Relaxed surfaces of Zr3TeC (Cmcm)

Miller indices refer to the conventional cell with roughly a = 3.5 Å, b = 11.8 Å, c = 9.0 Å. A slab's termination, or an adsorbate's site, needn't be the most stable one. Unless it was free, the lattice is the bulk crystal's, which may come from another functional.

A (130) slab (8 C, 8 Te and 24 Zr atoms), relaxed in r2SCAN:
40
Lattice="7.9906 0 0 0 8.9166 0 0 0 24.1568" pbc="T T F"
Te 2.172 6.687 7.231
Te 0.842 2.229 7.819
Zr 5.008 6.687 7.846
Zr 7.626 5.005 7.959
Zr 7.626 8.37 7.959
C 5.478 4.469 8.179
C 5.478 8.906 8.179
Zr 5.92 2.229 8.538
Zr 3.274 0.502 8.571
Zr 3.274 3.956 8.571
Te 7.875 6.687 10.203
Zr 2.78 6.687 10.276
Zr 5.48 4.94 10.51
Zr 5.48 8.435 10.51
C 3.218 4.464 10.803
C 3.218 8.911 10.803
Zr 0.991 0.496 11.072
Zr 0.991 3.962 11.072
Zr 3.699 2.229 11.181
Te 6.649 2.229 11.261
Te 5.487 6.687 12.896
Zr 0.446 6.687 12.976
Zr 3.154 4.955 13.084
Zr 3.154 8.42 13.084
C 0.927 0.006 13.354
C 0.927 4.453 13.354
Zr 6.656 0.482 13.647
Zr 6.656 3.976 13.647
Zr 1.365 2.229 13.881
Te 4.261 2.229 13.954
Zr 0.871 4.96 15.586
Zr 6.216 6.687 15.619
Zr 0.871 8.415 15.586
C 6.658 0.011 15.978
C 6.658 4.448 15.978
Zr 4.51 0.547 16.198
Zr 4.51 3.911 16.198
Zr 7.128 2.229 16.311
Te 3.303 6.687 16.338
Te 1.973 2.229 16.926

A (010) slab (12 C, 12 Te and 36 Zr atoms), relaxed in r2SCAN with the first 32 atoms held:
60
Lattice="7.1023 0 0 0 8.9166 0 0 0 32.8687" pbc="T T F"
Zr 1.776 0.448 12.025
Zr 5.327 0.448 12.025
Zr 1.776 4.01 12.025
Zr 5.327 4.01 12.025
Te 1.776 6.687 13.456
Te 5.327 6.687 13.456
Te 0 2.229 13.618
Te 3.551 2.229 13.618
Zr 0 4.907 15.049
Zr 3.551 4.907 15.049
Zr 0 8.468 15.049
Zr 3.551 8.468 15.049
Zr 1.776 2.229 15.945
Zr 5.327 2.229 15.945
C 1.776 0 16.515
C 5.327 0 16.515
C 1.776 4.458 16.515
C 5.327 4.458 16.515
Zr 1.776 6.687 17.085
Zr 5.327 6.687 17.085
Zr 0 0.448 17.981
Zr 3.551 0.448 17.981
Zr 0 4.01 17.981
Zr 3.551 4.01 17.981
Te 0 6.687 19.412
Te 3.551 6.687 19.412
Te 1.776 2.229 19.574
Te 5.327 2.229 19.574
Zr 1.776 4.907 21.006
Zr 5.327 4.907 21.006
Zr 1.776 8.468 21.006
Zr 5.327 8.468 21.006
Te -0.001 6.687 7.54
Te 1.769 2.229 7.701
Te 5.333 2.229 7.701
Zr 1.767 4.903 9.148
Zr 5.335 4.902 9.148
Zr 1.767 8.472 9.148
Zr 5.335 8.473 9.148
Zr 0 2.229 9.996
Zr 3.551 2.229 9.984
C 0 0.002 10.521
C 3.551 0.007 10.519
C 0 4.457 10.521
C 3.551 4.452 10.519
Zr 0 6.687 11.124
Zr 3.551 6.687 11.104
Zr 0.015 2.229 21.913
Zr 3.536 2.229 21.913
C 0.002 4.47 22.508
C 3.549 4.47 22.508
C 0.002 8.904 22.508
C 3.549 8.905 22.508
Zr 3.601 6.687 23.063
Zr 7.053 6.687 23.063
Zr 5.327 0.496 23.82
Zr 5.327 3.963 23.82
Zr 1.776 0.483 23.855
Zr 1.776 3.976 23.855
Te 1.775 6.687 25.363

A (011) slab (6 C, 6 Te and 18 Zr atoms), relaxed in r2SCAN:
30
Lattice="3.5511 0 0 0 14.8799 0 0 0 25.0247" pbc="T T F"
Zr 0 13.774 7.462
Zr 1.776 11.369 7.674
Te 1.776 0.961 8.669
Zr 0 3.424 8.732
Te 1.776 8.592 8.885
C 0 12.153 8.925
C 1.776 4.825 9.034
Zr 0 6.251 9.626
Zr 1.776 13.154 10.082
Zr 0 10.423 10.396
Zr 0 1.266 11.195
Zr 1.776 3.984 11.26
Zr 1.776 8.123 11.976
Te 0 13.244 12.421
C 1.776 2.097 12.512
C 0 9.537 12.512
Te 0 5.829 12.604
Zr 1.776 10.951 13.049
Zr 1.776 0.21 13.764
Zr 0 2.928 13.829
Zr 0 8.651 14.629
Zr 1.776 5.92 14.943
Zr 0 12.823 15.399
C 1.776 14.248 15.99
C 0 6.92 16.1
Te 1.776 10.482 16.139
Zr 0 0.769 16.293
Te 1.776 3.233 16.356
Zr 1.776 7.704 17.351
Zr 0 5.299 17.563

A (131) slab (20 C, 20 Te and 60 Zr atoms), relaxed in r2SCAN:
100
Lattice="9.5977 0 0 -3.9417 15.4876 0 0 0 27.6878" pbc="T T F"
Te 1.171 5.234 7.737
C 0.127 0.61 7.906
Te -0.996 12.816 8.066
Zr -0.171 2.604 8.236
Zr -2.121 10.07 8.212
Te 3.581 12.599 8.504
Zr 2.061 0.103 8.556
Te 5.625 4.888 8.583
Zr 0.13 7.947 8.574
C 4.066 1.166 8.786
Zr 3.253 6.926 8.777
C 2.147 8.854 8.835
Zr 1.197 14.673 8.766
Zr 1.049 10.871 9.038
Zr 2.998 3.163 9.077
Zr 4.209 9.825 9.131
Zr 6.122 2.088 9.171
Zr 4.519 15.404 9.475
Zr 6.52 7.63 9.684
C 8.227 2.165 10.061
C 6.293 9.887 10.074
Zr 6.098 12.113 10.496
Zr 8.032 4.399 10.591
Zr 0.747 2.203 11.137
Zr -1.195 9.897 11.088
Zr 3.873 1.086 11.168
Te -0.533 7.045 11.196
Zr 1.931 8.836 11.181
Te -2.563 14.794 11.188
C 2.816 3.18 11.34
C 0.851 10.934 11.303
Te 4.262 6.955 11.415
Zr -0.247 12.974 11.407
Te 2.302 14.73 11.352
Zr 4.91 4.152 11.513
Zr 1.728 5.215 11.493
Zr 2.955 11.917 11.456
Zr 5.227 9.695 12.141
Zr 7.201 1.954 12.167
C 4.99 11.982 12.539
C 6.96 4.236 12.603
Zr 4.77 14.257 13.034
Zr 6.756 6.514 13.078
Zr -2.515 12.069 13.547
Zr -0.547 4.299 13.63
Zr 0.664 10.97 13.622
Zr 2.613 3.207 13.664
Te 0.108 1.455 13.798
Te -1.863 9.218 13.776
C -0.456 13.018 13.818
Te 4.891 1.343 13.89
C 1.513 5.267 13.87
Te 2.92 9.067 13.912
Zr -1.556 15.078 14.024
Zr 3.572 6.216 14.141
Zr 0.393 7.316 14.066
Zr 1.604 13.986 14.058
Zr 3.899 11.772 14.61
Zr 5.885 4.028 14.654
C 5.665 6.303 15.149
C 3.695 14.05 15.085
Zr 7.396 0.843 15.521
Zr 5.428 8.59 15.547
Zr 7.7 6.368 16.232
Zr -0.671 13.07 16.195
Zr 5.745 14.134 16.175
Te 8.353 3.555 16.336
Zr 1.304 5.312 16.281
Te 6.393 11.33 16.273
C -1.759 15.105 16.348
C 0.207 7.351 16.385
Zr 1.126 1.712 16.519
Te 3.62 3.491 16.5
Zr -0.874 9.449 16.507
Te 1.59 11.241 16.492
Zr 4.252 0.595 16.551
Zr 2.252 8.388 16.599
Zr 2.623 13.886 17.096
Zr 4.557 6.172 17.192
C 6.37 0.633 17.627
C 4.362 8.399 17.613
Zr 4.135 10.656 18.004
Zr 6.136 2.881 18.213
Zr 8.475 0.71 18.517
Zr 0.009 7.414 18.65
Zr 6.446 8.46 18.557
Zr -1.941 15.122 18.611
C 0.933 1.632 18.902
Zr -0.139 3.612 18.922
C -1.09 9.432 18.853
Zr -2.196 11.359 18.911
Zr 2.938 2.695 19.132
Zr 0.927 10.338 19.114
Te 5.03 13.398 19.105
Te 7.074 5.686 19.184
Zr 5.171 0.194 19.452
Zr 3.178 8.215 19.476
Te 2.054 5.469 19.621
C 4.872 2.188 19.782
Te -0.113 13.051 19.951

A (012) slab (10 C, 10 Te and 30 Zr atoms), relaxed in r2SCAN:
50
Lattice="3.5511 0 0 0 25.4388 0 0 0 25.382" pbc="T T F"
Te 0 0.744 7.605
Zr 1.776 8.112 7.621
C 0 9.253 8.343
Zr 1.776 2.787 8.649
Zr 1.776 16.288 8.598
Zr 1.776 21.089 8.72
C 0 22.526 8.659
Zr 1.776 24.07 8.855
Te 1.776 5.728 9.136
Te 0 18.631 9.237
Zr 1.776 10.384 9.375
Zr 0 13.943 9.452
Zr 0 7.849 10.399
C 1.776 15.106 10.435
Zr 0 1.045 10.669
C 1.776 2.549 10.796
Zr 0 4.119 10.921
Zr 0 22.274 11.024
Zr 0 16.385 11.28
Te 0 11.683 11.414
Zr 1.776 19.618 11.617
Te 1.776 24.409 11.854
Zr 1.776 13.849 12.326
Zr 1.776 9.559 12.587
C 0 8.031 12.691
C 0 20.751 12.691
Zr 1.776 6.503 12.795
Zr 1.776 2.214 13.056
Te 1.776 17.093 13.528
Zr 1.776 21.883 13.765
Te 0 4.379 13.968
Zr 0 25.117 14.102
Zr 0 19.227 14.358
Zr 0 11.944 14.461
C 1.776 13.514 14.586
Zr 0 15.018 14.713
C 1.776 0.957 14.947
Zr 0 8.214 14.983
Zr 0 2.12 15.93
Zr 1.776 5.678 16.007
Te 0 22.87 16.145
Te 1.776 10.334 16.246
Zr 1.776 17.432 16.527
Zr 1.776 13.276 16.733
C 0 18.976 16.723
Zr 1.776 20.413 16.662
Zr 1.776 25.213 16.784
C 0 6.81 17.039
Zr 1.776 7.951 17.761
Te 0 15.319 17.777

A (043) slab (10 C, 10 Te and 30 Zr atoms), relaxed in r2SCAN with the first 20 atoms held:
50
Lattice="3.5511 0 0 1.7756 25.2451 0 0 0 26.5378" pbc="T T F"
C 1.776 1.067 11.374
Zr 1.776 7.077 11.708
Te 3.551 4.692 11.843
Zr 3.551 15.076 12.125
Zr 1.776 17.775 12.302
C 3.551 8.432 12.426
Zr 3.551 24.334 12.549
Zr 3.551 1.787 12.727
Te 3.551 12.172 13.009
Zr 1.776 9.786 13.144
C 1.776 15.797 13.477
Zr 1.776 21.808 13.811
Te 3.551 19.422 13.946
Zr 1.776 4.562 14.228
Zr 3.551 7.26 14.406
C 3.551 23.162 14.529
Zr 1.776 13.819 14.653
Zr 3.551 16.518 14.83
Te 1.776 1.657 15.112
Zr 1.776 24.517 15.247
Zr 3.551 3.043 7.621
Te 1.776 0.694 7.7
Zr 1.776 10.974 7.938
Zr 3.551 13.367 8.132
C 1.776 4.352 8.189
Te 1.776 8.037 8.666
Zr 3.551 5.647 9.041
C 3.551 11.541 9.317
Te 1.776 15.21 9.644
Zr 3.551 17.646 9.765
Zr 3.551 0.401 10.049
Zr 1.776 3.041 10.162
C 1.776 18.996 10.265
Zr 3.551 9.582 10.447
Zr 1.776 12.321 10.627
Te 1.776 22.732 10.828
Zr 3.551 20.291 11.094
C 3.551 5.318 15.549
Zr 3.551 11.322 15.875
Te 1.776 8.862 16.149
Zr 1.776 19.288 16.323
Zr 3.551 22.036 16.504
Zr 3.551 3.465 16.685
C 1.776 12.63 16.699
Zr 1.776 5.882 16.912
Zr 3.551 13.989 17.189
Te 1.776 16.437 17.35
C 3.551 20.084 17.599
Zr 3.551 18.321 18.853
Zr 1.776 20.707 18.942

A (134) slab (14 C, 14 Te and 42 Zr atoms), relaxed in r2SCAN with the first 26 atoms held:
70
Lattice="7.9906 0 0 1.4783 13.8424 0 0 0 26.761" pbc="T T F"
C 3.256 1.694 11.302
C 7.991 8.615 11.302
Zr 2.276 9.169 11.422
Zr 6.048 4.864 11.546
Te 0.976 4.69 11.693
Zr 0.98 1.718 11.868
Zr 4.643 13.488 12.441
Te 4.647 10.516 12.615
Zr 7.566 10.342 12.762
Zr 3.347 6.037 12.887
C 5.623 6.591 13.007
C 2.367 13.512 13.007
Zr 7.9 7.145 13.127
Zr 3.681 2.84 13.251
Te 6.599 2.665 13.398
Zr 8.082 13.536 13.573
Zr 2.276 11.463 14.146
Te 2.28 8.492 14.32
Zr 5.199 8.317 14.467
Zr 0.98 4.012 14.592
C 3.256 4.566 14.712
C 7.991 11.487 14.712
Zr 5.532 5.12 14.832
Zr 1.314 0.815 14.957
Te 4.232 0.64 15.103
Zr 5.714 11.511 15.278
Te 2.563 3.143 7.431
Zr 5.273 2.36 7.865
Zr 2.496 12.01 7.854
Te 5.85 8.846 8.145
Zr 6.677 13.044 8.134
C 4.574 12.617 8.152
C 7.675 5.542 8.271
Zr 2.812 9.039 8.269
Zr 5.648 5.613 8.517
Te 7.732 0.743 8.642
Zr 7.996 3.663 9.073
Zr 2.686 0.679 9.265
Zr 8.103 10.098 9.466
C 5.634 3.633 9.617
Zr 8.365 6.945 9.727
C 2.368 10.653 9.656
Zr 4.657 11.14 9.769
Te 3.317 6.745 9.953
Zr 3.372 3.712 10.242
Zr 5.54 1.604 10.785
Te 7.04 12.533 10.927
Zr 1.927 12.431 11.016
Zr 5.71 8.052 11.146
Zr 7.909 9.422 15.865
Te 7.818 6.468 15.98
Zr 2.753 6.293 16.063
Zr 6.636 2.036 16.242
C 0.906 2.59 16.418
C 5.616 9.481 16.422
Zr 3.174 3.137 16.572
Zr 8.642 12.533 16.703
Zr 3.249 9.474 17.036
Te 3.584 12.418 17.4
Zr 5.413 7.389 17.493
Zr 0.499 4.39 17.778
Zr 4.673 0.094 17.875
C 6.778 0.577 17.871
Te 5.563 4.218 18.013
Zr 0.885 1.195 18.121
C 3.235 7.437 18.082
Zr 5.972 10.665 18.201
Zr 1.062 7.51 18.457
Te 8.79 10.362 18.737
Zr 3.098 5.421 18.949

A (112) slab (16 C, 16 Te and 48 Zr atoms), relaxed in r2SCAN:
80
Lattice="11.3995 0 0 -2.2125 12.232 0 0 0 25.8204" pbc="T T F"
Te 5.032 10.228 7.625
Te 0.522 9.046 7.839
Te 1.814 3.446 7.905
C 8.974 12.088 8.116
C 4.595 6.524 8.192
Zr 4.042 1.638 8.414
Zr 3.13 7.933 8.438
Zr 7.351 0.766 8.799
Zr 10.648 1.715 8.89
Zr 6.244 7.603 8.929
Zr -0.509 11.73 8.939
Zr 0.516 5.982 9.006
Zr 9.387 7.948 8.986
Zr 7.583 10.899 9.131
Te 6.302 3.414 9.207
Zr 8.739 5.037 9.154
Zr 2.675 11.185 9.444
Zr 3.777 5.092 9.47
C 3.399 0.605 10.204
C 9.116 0.592 10.185
C 2.299 6.755 10.195
C 7.989 6.747 10.301
Te -0.439 3.965 10.832
Zr 1.969 2.283 10.864
Zr 0.913 8.464 10.933
Te -1.578 10.039 10.94
Zr 5.216 1.56 11.356
Zr 8.408 2.481 11.405
Zr 4.153 7.57 11.461
Zr 6.599 5.555 11.628
Zr 7.346 8.529 11.642
Zr 5.493 11.705 11.667
Zr 10.868 0.366 11.76
Zr 9.833 6.513 11.753
Te 3.104 10.166 12.134
Zr 0.526 11.813 12.114
Te 4.12 4.094 12.227
Zr 1.599 5.706 12.177
C 6.978 1.302 12.837
C 1.261 1.238 12.887
C 0.183 7.401 12.934
C 5.865 7.338 12.983
Zr -0.156 2.933 13.643
Te 8.723 4.545 13.593
Zr -1.295 9.058 13.706
Te 7.526 10.705 13.686
Zr 3.01 2.126 14.067
Zr 1.974 8.273 14.06
Zr 5.496 0.11 14.178
Zr 6.244 3.085 14.193
Zr 5.137 9.166 14.154
Zr 8.69 1.069 14.359
Zr 4.435 6.158 14.415
Zr 7.626 7.079 14.464
Zr 0.53 0.175 14.887
Te 0.809 10.832 14.88
Te 1.882 4.674 14.988
Zr -0.525 6.356 14.957
C 4.853 1.892 15.519
C 10.543 1.884 15.626
C 3.727 8.047 15.635
C 9.443 8.034 15.617
Zr 9.066 3.547 16.35
Zr 7.955 9.686 16.376
Te 6.54 5.225 16.613
Zr 4.104 3.602 16.666
Zr 3.047 9.972 16.689
Zr 3.456 0.691 16.834
Zr 0.927 2.657 16.815
Zr 6.599 1.037 16.891
Zr 2.195 6.924 16.931
Zr -0.26 9.141 16.881
Zr 5.492 7.873 17.021
Zr 9.713 0.706 17.382
Zr 8.801 7.001 17.407
C 8.248 2.115 17.629
C 1.657 8.783 17.705
Te -0.371 5.193 17.916
Te -1.291 11.825 17.982
Te 5.599 10.643 18.196
